Relaxed surfaces of MgGeN2 (Pna21)

Miller indices refer to the conventional cell with roughly a = 5.5 Å, b = 6.6 Å, c = 5.2 Å. A slab's termination, or an adsorbate's site, needn't be the most stable one. Unless it was free, the lattice is the bulk crystal's, which may come from another functional.

A (010) slab (8 Ge, 8 Mg and 16 N atoms), relaxed in r2SCAN:
32
Lattice="5.1746 0 0 0 5.5031 0 0 0 26.1254" pbc="T T F"
N 2.035 3.275 7.143
Mg 0.029 3.267 7.301
N 4.418 5.15 7.446
Ge 2.659 4.839 7.583
N 1.838 0.375 8.836
Ge 5.151 0.43 8.941
Mg 2.553 2.276 8.864
N 4.647 2.22 9.039
N 4.644 4.973 10.479
Ge 0.001 3.177 10.566
Mg 2.539 5.056 10.639
N 1.863 3.096 10.686
N 4.446 2.441 12.102
Mg 5.132 0.492 12.239
Ge 2.586 2.372 12.227
N 2.056 0.584 12.38
N 2.056 3.336 13.746
Mg 5.132 3.243 13.886
Ge 2.586 5.124 13.898
N 4.446 5.193 14.023
N 1.863 0.344 15.439
Mg 2.539 2.305 15.486
Ge 0.001 0.426 15.559
N 4.644 2.221 15.647
N 4.647 4.972 17.086
Ge 5.151 3.181 17.185
N 1.838 3.127 17.289
Mg 2.553 5.027 17.261
Ge 2.659 2.088 18.542
N 4.418 2.399 18.679
Mg 0.029 0.516 18.824
N 2.035 0.524 18.983

A (010) slab (12 Ge, 12 Mg and 24 N atoms), relaxed in r2SCAN with the first 24 atoms held:
48
Lattice="5.1746 0 0 0 5.5031 0 0 0 32.7331" pbc="T T F"
N 4.452 2.419 12.119
Mg 5.137 0.468 12.226
Ge 2.588 2.346 12.242
N 2.059 0.551 12.358
N 2.059 3.302 13.768
Mg 5.137 3.219 13.899
Ge 2.588 5.097 13.883
N 4.452 5.171 14.006
N 1.865 0.332 15.423
Ge 0.001 0.406 15.546
Mg 2.549 2.284 15.53
N 4.646 2.201 15.662
N 4.646 4.952 17.072
Ge 0.001 3.157 17.187
Mg 2.549 5.035 17.203
N 1.865 3.084 17.31
N 4.452 2.419 18.727
Mg 5.137 0.468 18.834
Ge 2.588 2.346 18.85
N 2.059 0.551 18.965
N 2.059 3.302 20.375
Mg 5.137 3.219 20.507
Ge 2.588 5.097 20.491
N 4.452 5.171 20.614
N 2.039 3.244 7.147
Mg 0.033 3.237 7.307
N 4.422 5.122 7.443
Ge 2.664 4.81 7.58
N 1.842 0.347 8.831
Ge 5.156 0.4 8.938
Mg 2.557 2.248 8.873
N 4.651 2.19 9.047
N 4.648 4.942 10.474
Ge 0.005 3.148 10.576
Mg 2.545 5.024 10.629
N 1.867 3.068 10.697
N 1.867 0.316 22.036
Mg 2.545 2.273 22.104
Ge 0.005 0.397 22.157
N 4.648 2.191 22.259
N 4.651 4.942 23.686
Ge 5.156 3.152 23.795
N 1.842 3.099 23.902
Mg 2.557 4.999 23.86
Ge 2.664 2.059 25.153
N 4.422 2.37 25.29
Mg 0.033 0.486 25.426
N 2.039 0.492 25.586
